Relaxed structures from a DFT study of the aqueous cleavage of the Zn-O bond of Zn(OH)(H2O)2-OZn(OH)(H2O)2 (a cluster model of an oxide of In, Ga, Zn or Sn, such as IGZO or ITO) by H3PO4; 3 further explicit waters

They can include metastable forms and fragments. Learned potentials proposed many of the starting structures.

The reactants' complex (19 H, 14 O, 1 P and 2 Zn atoms, singlet), relaxed in B3LYP-D4 in a continuum of water:
36
pbc="F F F"
O 1.866 -2.621 -1.169
Zn 0.133 -1.928 -0.724
O -0.253 -1.937 1.271
O -1.625 -2.8 -1.241
O -0.075 -0.039 -1.365
Zn 0.781 1.431 -0.396
O 2.787 1.344 -0.407
O 0.157 1.281 1.492
O 0.267 3.275 -0.995
O -4.424 0.65 0.894
P -3.186 -0.109 0.493
O -3.44 -1.546 0.026
O -2.061 -0.076 1.551
O -2.599 0.702 -0.807
O 1.865 -0.646 2.412
O 3.419 -1.101 0.227
O -2.323 3.399 -0.734
H 1.95 -3.555 -0.926
H -1.001 -1.277 1.44
H 0.516 -1.585 1.781
H -1.827 -2.753 -2.188
H -2.388 -2.298 -0.752
H 3.119 0.408 -0.217
H 0.776 0.676 1.97
H -0.748 0.821 1.52
H 0.09 0.016 -2.319
H -0.735 3.405 -0.914
H 0.504 3.495 -1.91
H 3.204 1.627 -1.236
H 4.341 -1.396 0.201
H 2.265 -0.816 3.277
H 2.56 -0.829 1.73
H -1.694 0.385 -1.084
H 2.869 -1.759 -0.334
H -2.509 2.425 -0.712
H -2.579 3.73 0.141

The products' complex (19 H, 14 O, 1 P and 2 Zn atoms, singlet), relaxed in B3LYP-D4 in a continuum of water:
36
pbc="F F F"
O -0.032 -1.829 0.259
Zn -1.365 -1.061 -0.938
O -1.771 -2.477 -2.384
O -3.086 -0.819 0.101
O -0.829 0.489 -1.995
Zn 0.992 1.483 0.743
O 2.2 2.544 1.932
O 0.367 2.452 -0.915
O 1.9 -0.164 0.031
O -0.915 0.904 4.122
P -1.144 0.264 2.767
O -2.582 -0.189 2.525
O -0.703 1.175 1.594
O -0.183 -1.028 2.722
O 1.234 2.427 4.338
O 1.59 -0.306 -2.707
O 0.601 -2.74 -3.546
H 0.133 -2.766 0.085
H -0.915 -2.651 -2.878
H -2.065 -3.335 -2.037
H -3.668 -0.138 -0.27
H -2.911 -0.55 1.083
H 3.126 2.255 1.95
H -0.167 1.722 -1.418
H 1.075 2.737 -1.515
H -1.471 0.702 -2.687
H 2.004 -0.112 -0.951
H 1.215 -0.919 0.141
H 1.864 2.523 2.893
H 0.667 0.062 -2.561
H 0.404 1.861 4.272
H 0.933 3.296 4.644
H -0.138 -1.43 1.791
H 2.015 0.279 -3.352
H 0.585 -2.78 -4.515
H 1.04 -1.881 -3.327

An intermediate (19 H, 14 O, 1 P and 2 Zn atoms, singlet), relaxed in B3LYP-D4 in a continuum of water:
36
pbc="F F F"
O -2.414 -1.78 -1.145
Zn -1.574 -1.365 0.549
O -2.171 -1.888 2.408
O 0.243 -2.353 0.476
O -1.233 0.563 0.562
Zn -0.205 1.149 -1.052
O -1.835 0.509 -2.283
O 1.064 -0.264 -1.919
O -0.313 3.007 -1.937
O 3.368 1.384 1.693
P 1.952 0.786 1.168
O 2.205 -0.595 0.564
O 1.45 1.754 0.074
O 1.063 0.79 2.394
O -0.2 -2.648 -2.292
O -0.04 -1.204 3.751
O 1.206 4.381 -0.212
H -3.303 -2.159 -1.11
H -2.338 -2.838 2.521
H 1.452 3.45 0.037
H 0.323 -2.709 -0.433
H 1.005 -1.701 0.568
H -1.583 0.359 -3.207
H 0.618 -1.113 -2.168
H 1.646 -0.49 -1.151
H 0.18 3.683 -1.393
H -1.211 3.348 -2.07
H 4.043 1.437 0.996
H -2.162 -0.382 -1.937
H -1.39 -1.66 3.012
H -0.23 -3.227 -3.067
H -1.143 -2.459 -2.02
H 0.401 -0.468 3.235
H -0.193 -0.842 4.637
H -0.689 0.776 1.342
H 2.009 4.77 -0.591
